Relaxed structures: Cu on AlGaSb2(110)

The contact is strained to fit the semiconductor's face, in one or more orientations, and the learned potential PET-MAD chose the terminations. DFT then relaxed each cell, with the semiconductor's middle held.

A periodic cell with two interfaces (Al15Cu59Ga12Sb26), relaxed in r2SCAN:
112
Lattice="4.3582 6.1521 0 -4.3582 6.1521 0 -0.6949 -4.0633 40.8594" pbc="T T T"
Ga 0 0 1.09
Ga 0 6.152 1.09
Sb -2.179 7.684 1.09
Sb 2.179 7.684 1.09
Al -2.179 3.076 3.269
Al 2.179 3.076 3.269
Sb 0 4.62 3.269
Sb 0 10.772 3.269
Ga 0 0 5.448
Ga 0 6.152 5.448
Sb -2.179 7.684 5.448
Sb 2.179 7.684 5.448
Al -2.19 3.078 7.626
Sb 0.006 4.58 7.563
Sb -0.002 10.761 7.59
Al 2.19 3.047 7.661
Ga -0.069 6.228 9.604
Ga 0.038 0.09 9.659
Sb 2.151 7.676 9.801
Sb -2.186 7.791 9.932
Sb -0.329 4.672 11.81
Sb -0.24 10.975 11.929
Cu -1.721 8.839 12.209
Al -1.847 2.462 12.291
Cu 0.432 2.63 13.504
Cu -2.478 4.758 13.493
Al 1.862 4.776 13.527
Al -1.027 6.827 13.511
Cu -0.959 0.591 13.608
Cu 0.404 8.877 13.558
Cu -1.737 2.679 14.823
Cu 2.589 2.709 14.817
Cu 1.153 6.838 14.845
Cu -0.267 -1.385 14.917
Cu 1.184 0.653 14.875
Cu -0.319 4.775 14.877
Cu 0.437 2.707 16.112
Cu -2.457 4.744 16.117
Cu 1.883 4.781 16.103
Cu -1.012 6.82 16.149
Cu 0.442 8.871 16.14
Cu -1.009 0.67 16.173
Cu -0.287 -1.383 17.429
Cu 1.177 0.657 17.419
Cu -1.739 2.718 17.409
Cu 2.617 2.726 17.396
Cu -0.274 4.759 17.422
Cu 1.167 6.819 17.426
Cu -1.013 0.672 18.707
Cu 0.445 2.709 18.68
Cu -2.461 4.768 18.681
Cu 1.898 4.772 18.687
Cu -1.011 6.822 18.695
Cu 0.447 8.867 18.693
Cu 2.621 2.724 19.949
Cu -0.282 -1.386 19.975
Cu 1.178 0.675 19.973
Cu -1.734 2.725 19.956
Cu -0.286 4.763 19.969
Cu 1.177 6.828 19.979
Cu -0.993 0.667 21.25
Cu 0.452 2.723 21.244
Cu -2.468 4.785 21.249
Cu 1.889 4.785 21.245
Cu -0.995 6.818 21.242
Cu 0.449 8.871 21.251
Cu -0.286 -1.374 22.535
Cu -1.721 2.733 22.495
Cu 2.636 2.733 22.496
Cu -0.281 4.781 22.538
Cu 1.187 0.677 22.555
Cu 1.184 6.829 22.56
Cu -0.998 0.704 23.781
Cu -3.881 2.745 23.806
Cu 0.472 2.741 23.806
Cu -2.46 4.758 23.822
Cu 1.895 4.759 23.824
Cu -0.996 6.858 23.78
Cu -0.287 -1.379 25.11
Cu 1.181 0.695 25.137
Cu -1.685 2.732 25.056
Cu 2.674 2.734 25.054
Cu -0.285 4.778 25.112
Cu 1.18 6.847 25.145
Al -2.507 4.678 26.396
Al 1.862 4.674 26.397
Sb -0.945 0.784 26.671
Sb -0.949 6.932 26.672
Sb -2.876 3.666 28.855
Sb 1.482 3.663 28.857
Ga -0.694 2.136 28.977
Ga -0.692 8.29 28.978
Sb -0.687 0.56 31.094
Al -2.868 5.181 31.051
Al 1.491 5.181 31.051
Sb -0.687 6.712 31.092
Sb -2.871 3.631 33.225
Sb 1.486 3.631 33.225
Ga -0.693 2.098 33.254
Ga -0.693 8.25 33.253
Sb -0.695 0.557 35.412
Al -2.874 5.165 35.412
Al 1.484 5.165 35.412
Sb -0.695 6.709 35.412
Ga -0.695 2.089 37.591
Sb -2.874 3.621 37.591
Sb 1.484 3.621 37.591
Ga -0.695 8.241 37.591
Sb -0.695 0.557 39.77
Al -2.874 5.165 39.77
Al 1.484 5.165 39.77
Sb -0.695 6.709 39.77

A periodic cell with two interfaces (Al21Cu89Ga18Sb39), relaxed in r2SCAN:
167
Lattice="4.3582 6.1521 0 -8.7165 6.1521 0 3.424 -3.9091 40.341" pbc="T T T"
Ga 0 0 1.09
Sb -2.179 1.532 1.09
Ga -4.358 6.152 1.09
Ga 0 6.152 1.09
Sb -6.537 7.684 1.09
Sb -2.179 7.684 1.09
Al -2.179 3.076 3.269
Al 2.179 3.076 3.269
Sb -4.358 4.62 3.269
Sb 0 4.62 3.269
Al -2.179 9.228 3.269
Sb -4.358 10.772 3.269
Ga 0 0 5.448
Sb -2.179 1.532 5.448
Ga -4.358 6.152 5.448
Ga 0 6.152 5.448
Sb -6.537 7.684 5.448
Sb -2.179 7.684 5.448
Sb -4.361 4.48 7.482
Al 2.133 3.139 7.571
Sb 4.328 4.63 7.615
Al -2.249 9.203 7.628
Al -2.114 3.053 7.667
Sb -0.007 4.712 7.712
Ga -4.334 6.176 9.453
Sb 2.169 1.491 9.646
Ga -0.004 -0.03 9.82
Ga 0.024 6.324 9.899
Sb -2.233 7.744 9.851
Sb -2.078 1.659 9.996
Sb -4.524 4.464 11.594
Cu -2.13 3.48 11.881
Cu -3.652 7.869 11.973
Al 2.627 2.409 12.071
Sb 4.473 4.597 12.073
Sb -0.28 5.309 12.437
Al -1.42 1.507 13.14
Cu -2.832 5.701 13.138
Al -1.978 9.171 13.12
Cu 1.002 0.896 13.247
Cu -3.88 2.293 13.194
Cu 2.069 4.479 13.173
Cu -5.263 6.446 13.219
Cu 0.291 3.058 14.231
Cu -2.138 3.654 14.427
Cu 1.206 6.418 14.434
Cu -1.205 7.074 14.358
Cu 2.669 2.288 14.508
Cu -4.575 4.379 14.464
Cu -7.005 5.027 14.458
Cu 3.686 5.716 14.474
Cu -3.606 7.766 14.457
Cu -1.405 1.632 15.696
Cu -3.863 2.298 15.725
Cu 4.371 3.654 15.734
Cu 1.952 4.354 15.718
Cu -0.478 5.026 15.709
Cu -2.88 5.719 15.728
Cu -1.908 9.131 15.701
Cu 0.986 0.951 15.759
Cu -5.321 6.401 15.769
Cu 0.262 3.003 16.945
Cu 1.702 -1.13 16.99
Cu 2.694 2.315 17.017
Cu -2.165 3.665 16.973
Cu -4.579 4.352 17.006
Cu 3.647 5.719 16.983
Cu 1.231 6.405 16.976
Cu -1.185 7.08 16.973
Cu -3.61 7.765 16.985
Cu -1.442 1.634 18.246
Cu 0.987 0.94 18.259
Cu -3.856 2.303 18.276
Cu 4.382 3.668 18.281
Cu 1.947 4.355 18.265
Cu -0.471 5.047 18.26
Cu -2.881 5.717 18.274
Cu -5.311 6.393 18.282
Cu -1.911 9.128 18.268
Cu 1.721 -1.127 19.535
Cu 2.681 2.305 19.537
Cu 0.248 2.993 19.51
Cu -2.165 3.682 19.544
Cu 3.641 5.724 19.505
Cu 1.219 6.411 19.529
Cu -3.612 7.764 19.532
Cu -4.583 4.341 19.559
Cu -1.194 7.098 19.555
Cu 0.981 0.923 20.778
Cu -1.441 1.613 20.786
Cu 4.371 3.67 20.803
Cu 1.936 4.365 20.793
Cu -0.476 5.055 20.829
Cu -2.898 5.725 20.836
Cu -5.303 6.41 20.815
Cu -3.853 2.307 20.857
Cu -1.918 9.133 20.854
Cu 0.243 2.988 22.047
Cu 1.719 -1.126 22.085
Cu 2.66 2.322 22.053
Cu -2.153 3.667 22.103
Cu -4.594 4.35 22.133
Cu 3.629 5.688 22.05
Cu 1.204 6.405 22.096
Cu -1.201 7.101 22.119
Cu -3.609 7.797 22.093
Cu 3.413 0.291 23.325
Cu 0.97 0.918 23.277
Cu -1.472 1.578 23.295
Cu 1.899 4.349 23.349
Cu -3.923 2.31 23.431
Cu 4.369 3.663 23.356
Cu -0.477 5.06 23.424
Cu -2.867 5.734 23.375
Cu -1.934 9.114 23.469
Cu 2.689 2.344 24.599
Cu 0.182 2.95 24.588
Al -2.191 3.689 24.649
Cu 3.604 5.671 24.632
Al 1.69 -1.12 24.678
Cu -4.592 4.455 24.705
Cu 1.154 6.429 24.685
Cu -3.581 7.701 24.671
Sb -1.298 6.59 25.661
Cu 1.035 0.966 25.782
Cu 4.368 3.646 25.904
Al 1.861 4.312 25.866
Cu -1.924 9.16 25.998
Cu -3.881 2.457 26.058
Sb -1.43 1.432 26.266
Sb 3.481 0.463 26.379
Sb -3.045 4.143 28.136
Sb 5.531 3.765 28.256
Ga -0.827 8.568 28.28
Sb 1.341 3.783 28.431
Ga 3.45 2.154 28.57
Ga -0.99 2.556 28.697
Sb -0.924 6.926 30.422
Al 1.222 -0.855 30.487
Al -3.105 5.343 30.535
Al 1.256 5.395 30.539
Sb -0.917 0.74 30.599
Sb 3.404 0.636 30.689
Sb -3.095 3.779 32.702
Sb 1.241 3.814 32.702
Sb 5.599 3.769 32.689
Ga -0.926 8.388 32.676
Ga -0.917 2.264 32.759
Ga 3.405 2.274 32.764
Al 1.245 -0.833 34.893
Sb -0.934 0.711 34.893
Sb 3.424 0.711 34.893
Al -3.113 5.319 34.893
Al 1.245 5.319 34.893
Sb -0.934 6.863 34.893
Ga -0.934 2.243 37.072
Ga 3.424 2.243 37.072
Sb -3.113 3.775 37.072
Sb 1.245 3.775 37.072
Sb 5.603 3.775 37.072
Ga -0.934 8.395 37.072
Al 1.245 -0.833 39.251
Sb -0.934 0.711 39.251
Sb 3.424 0.711 39.251
Al -3.113 5.319 39.251
Al 1.245 5.319 39.251
Sb -0.934 6.863 39.251

A periodic cell with two interfaces (Al14Cu57Ga12Sb26), relaxed in r2SCAN:
109
Lattice="4.3582 6.1521 0 -4.3582 6.1521 0 0.0146 -2.5004 39.9067" pbc="T T T"
Ga 0 0 1.09
Ga 0 6.152 1.09
Sb -2.179 7.684 1.09
Sb 2.179 7.684 1.09
Al -2.179 3.076 3.269
Al 2.179 3.076 3.269
Sb 0 4.62 3.269
Sb 0 10.772 3.269
Ga 0 0 5.448
Ga 0 6.152 5.448
Sb -2.179 7.684 5.448
Sb 2.179 7.684 5.448
Sb 0.003 4.565 7.55
Sb -0.007 10.785 7.571
Al -2.208 3.065 7.674
Al 2.202 3.059 7.677
Ga 0.015 0.237 9.534
Ga -0.005 6.166 9.627
Sb -2.112 7.742 9.95
Sb 2.118 7.748 9.963
Sb -0.041 4.275 11.567
Sb -0.091 10.984 11.664
Al -2.196 2.702 12.628
Cu 2.212 6.401 12.806
Al -2.147 7.654 12.796
Cu 2.194 3.967 12.914
Cu -2.126 5.174 12.918
Cu 0.219 0.264 13.847
Cu 0.208 2.74 13.875
Cu 0.221 7.628 13.943
Cu 0.219 5.248 13.977
Cu 0.248 10.032 14.014
Cu 2.57 7.665 14.9
Cu 2.583 2.725 15.016
Cu -1.766 3.942 15.048
Cu 2.59 5.21 15.046
Cu -1.789 6.423 15.031
Cu 0.544 1.5 16.048
Cu 0.601 3.963 16.099
Cu -3.756 5.194 16.099
Cu 0.607 6.426 16.125
Cu 0.594 8.87 16.147
Cu -1.391 2.729 17.166
Cu 2.978 3.964 17.175
Cu -1.367 5.192 17.196
Cu 2.959 6.439 17.166
Cu -1.414 7.651 17.181
Cu 0.989 0.277 18.238
Cu 0.99 2.735 18.239
Cu -3.358 3.975 18.266
Cu 0.993 5.191 18.271
Cu 0.993 7.649 18.276
Cu -0.977 1.515 19.333
Cu -0.973 3.964 19.349
Cu 3.378 5.202 19.316
Cu -0.973 8.887 19.328
Cu -0.976 6.428 19.357
Cu 1.4 1.504 20.395
Cu 1.405 3.971 20.414
Cu -2.933 5.199 20.421
Cu 1.41 6.422 20.42
Cu 1.391 8.89 20.417
Cu -0.567 0.272 21.458
Cu -0.587 2.743 21.503
Cu -0.542 5.195 21.535
Cu -0.589 7.658 21.505
Cu -0.58 10.121 21.475
Cu 1.773 2.758 22.529
Cu -2.559 3.963 22.578
Cu 1.799 5.207 22.632
Cu -2.571 6.433 22.583
Cu 1.775 7.636 22.553
Cu -0.217 1.454 23.603
Cu -0.226 8.946 23.638
Cu -0.219 -0.969 23.671
Cu -0.208 6.436 23.711
Cu -0.235 3.969 23.766
Cu 2.156 1.538 24.689
Cu -2.243 2.696 24.703
Cu 2.125 3.975 24.749
Al -2.247 5.201 24.797
Al 2.264 6.409 24.909
Sb 0.11 2.419 25.989
Cu 0.236 5.289 25.958
Sb 0.047 7.99 26.063
Sb -2.226 5.266 27.716
Sb 2.3 5.299 27.782
Ga 0.032 9.795 28.066
Ga 0.013 3.897 28.227
Al -2.183 6.736 29.997
Al 2.208 6.761 30.049
Sb 0.023 2.156 30.191
Sb 0.005 8.251 30.184
Sb -2.174 5.215 32.23
Sb 2.207 5.212 32.249
Ga 0.016 3.695 32.334
Ga 0.017 9.817 32.317
Sb 0.015 2.12 34.459
Al -2.165 6.728 34.459
Al 2.194 6.728 34.459
Sb 0.015 8.272 34.459
Ga 0.015 3.652 36.638
Sb -2.164 5.184 36.638
Sb 2.194 5.184 36.638
Ga 0.015 9.804 36.638
Sb 0.015 2.12 38.817
Al -2.165 6.728 38.817
Al 2.194 6.728 38.817
Sb 0.015 8.272 38.817

A periodic cell with two interfaces (Al21Cu98Ga18Sb39), relaxed in r2SCAN:
176
Lattice="4.3582 6.1521 0 -8.7165 6.1521 0 -2.5571 3.3234 42.2293" pbc="T T T"
Ga -4.358 6.152 1.09
Ga 0 6.152 1.09
Sb -6.537 7.684 1.09
Sb -2.179 7.684 1.09
Sb 2.179 7.684 1.09
Ga -4.358 12.304 1.09
Al -2.179 3.076 3.269
Sb -4.358 4.62 3.269
Sb 0 4.62 3.269
Al -6.537 9.228 3.269
Al -2.179 9.228 3.269
Sb -4.358 10.772 3.269
Ga -4.358 6.152 5.448
Ga 0 6.152 5.448
Sb -6.537 7.684 5.448
Sb -2.179 7.684 5.448
Sb 2.179 7.684 5.448
Ga -4.358 12.304 5.448
Sb -4.351 4.562 7.552
Sb -0.013 4.623 7.62
Al -2.202 9.235 7.617
Al -6.542 9.268 7.602
Sb -4.369 10.809 7.638
Al -2.176 3.04 7.659
Ga -4.387 6.197 9.588
Ga -0.011 6.112 9.819
Sb -6.53 7.707 9.752
Sb -2.186 7.669 9.781
Ga -4.373 12.352 9.823
Sb 2.135 7.751 9.941
Sb 0.246 4.331 11.918
Sb -4.632 4.962 11.934
Sb -4.305 10.77 12.004
Al -1.99 8.919 12.137
Al -2.431 3.168 12.199
Cu 0.287 7.236 12.211
Al -6.007 8.622 12.202
Cu -5.325 6.754 13.805
Cu -2.364 10.825 13.839
Cu -1.677 7.222 13.934
Cu -3.819 8.713 13.85
Cu -0.105 9.125 13.853
Cu -6.211 10.437 13.915
Cu -3.045 5.141 13.959
Cu -4.602 12.38 14.014
Cu -0.963 3.585 14.112
Cu 0.421 5.722 14.102
Cu 1.987 7.671 14.063
Cu -7.521 8.243 14.06
Cu -4.95 4.899 15.613
Cu -3.508 6.974 15.637
Cu -5.627 8.505 15.603
Cu -2.035 9.044 15.626
Cu -4.2 10.527 15.638
Cu -2.819 3.393 15.743
Cu -7.072 6.408 15.668
Cu -0.572 1.8 15.763
Cu 0.87 3.892 15.772
Cu -1.386 5.466 15.756
Cu 2.317 5.928 15.774
Cu 0.094 7.5 15.77
Cu -0.974 3.642 17.424
Cu -3.195 5.208 17.445
Cu 0.459 5.703 17.434
Cu -5.288 6.704 17.387
Cu -1.734 7.266 17.448
Cu 1.935 7.748 17.444
Cu -7.427 8.21 17.401
Cu -3.838 8.753 17.399
Cu -0.268 9.304 17.443
Cu -5.982 10.251 17.404
Cu -2.394 10.803 17.415
Cu -4.535 12.305 17.415
Cu -1.343 5.444 19.145
Cu -9.281 7.978 19.088
Cu -7.835 10.034 19.094
Cu -6.388 12.076 19.093
Cu -2.787 3.393 19.151
Cu -4.967 4.931 19.194
Cu -7.104 6.446 19.154
Cu -3.513 6.986 19.203
Cu 0.115 7.492 19.155
Cu -5.652 8.49 19.151
Cu -2.064 9.035 19.198
Cu -4.203 10.539 19.161
Cu -0.919 3.619 20.837
Cu 0.529 5.668 20.849
Cu 1.982 7.719 20.834
Cu -3.118 5.168 20.909
Cu -5.333 6.728 20.922
Cu -1.669 7.217 20.911
Cu -7.508 8.269 20.859
Cu -3.891 8.78 20.936
Cu -0.221 9.265 20.91
Cu -6.054 10.315 20.859
Cu -2.43 10.833 20.922
Cu -4.595 12.368 20.853
Cu -2.713 3.344 22.585
Cu -4.943 4.922 22.599
Cu -1.252 5.388 22.596
Cu -7.171 6.496 22.62
Cu -3.498 6.965 22.621
Cu 0.2 7.44 22.595
Cu -9.303 7.994 22.618
Cu -5.745 8.549 22.616
Cu -2.063 9.028 22.611
Cu -7.842 10.05 22.64
Cu -4.281 10.611 22.614
Cu -6.386 12.103 22.626
Cu -3.089 5.128 24.276
Cu -5.347 6.729 24.299
Cu -1.643 7.215 24.258
Cu -3.92 8.806 24.282
Cu -0.201 9.261 24.263
Cu -2.433 10.841 24.268
Cu -0.903 3.602 24.361
Cu 0.542 5.698 24.414
Cu 1.965 7.726 24.386
Cu -7.495 8.253 24.438
Cu -6.061 10.323 24.405
Cu -4.585 12.395 24.419
Cu -3.484 6.929 25.917
Cu -2.107 9.057 25.919
Cu -2.769 3.409 26.041
Cu -4.892 4.857 25.976
Cu -1.332 5.427 25.989
Cu -0.02 7.62 26.128
Cu -5.572 8.488 26.078
Cu -4.213 10.571 26.09
Cu -6.996 6.324 26.182
Cu -9.278 8.027 26.201
Cu -7.886 10.114 26.24
Cu -6.375 12.069 26.185
Al -4.955 6.522 27.823
Cu -2.253 10.581 27.806
Al 0.145 5.821 27.873
Al -4.52 12.263 27.893
Sb -2.273 7.689 28.119
Sb 1.87 7.946 28.055
Sb -7.172 8.32 28.094
Sb -4.762 4.954 30.094
Ga -2.561 3.392 30.23
Ga -2.542 9.462 30.22
Sb -0.351 4.883 30.311
Sb -4.723 11.013 30.256
Ga -6.919 9.529 30.459
Al -4.722 6.381 32.384
Al -0.374 6.458 32.448
Sb -2.561 7.969 32.422
Sb 1.801 7.995 32.412
Al -4.746 12.574 32.425
Sb -6.895 7.906 32.51
Ga -2.55 3.33 34.612
Sb -4.727 4.857 34.588
Ga -6.911 9.49 34.633
Ga -2.56 9.486 34.607
Sb -9.089 11.021 34.599
Sb -4.738 11.021 34.6
Al -4.736 6.4 36.782
Al -0.378 6.4 36.782
Sb -6.915 7.944 36.782
Sb -2.557 7.944 36.782
Al -4.736 12.552 36.782
Sb -6.915 14.096 36.782
Ga -2.557 3.323 38.961
Sb -4.736 4.855 38.961
Ga -6.915 9.476 38.961
Ga -2.557 9.476 38.961
Sb -9.094 11.007 38.961
Sb -4.736 11.007 38.961
Al -4.736 6.4 41.14
Al -0.378 6.4 41.14
Sb -6.915 7.944 41.14
Sb -2.557 7.944 41.14
Al -4.736 12.552 41.14
Sb -6.915 14.096 41.14
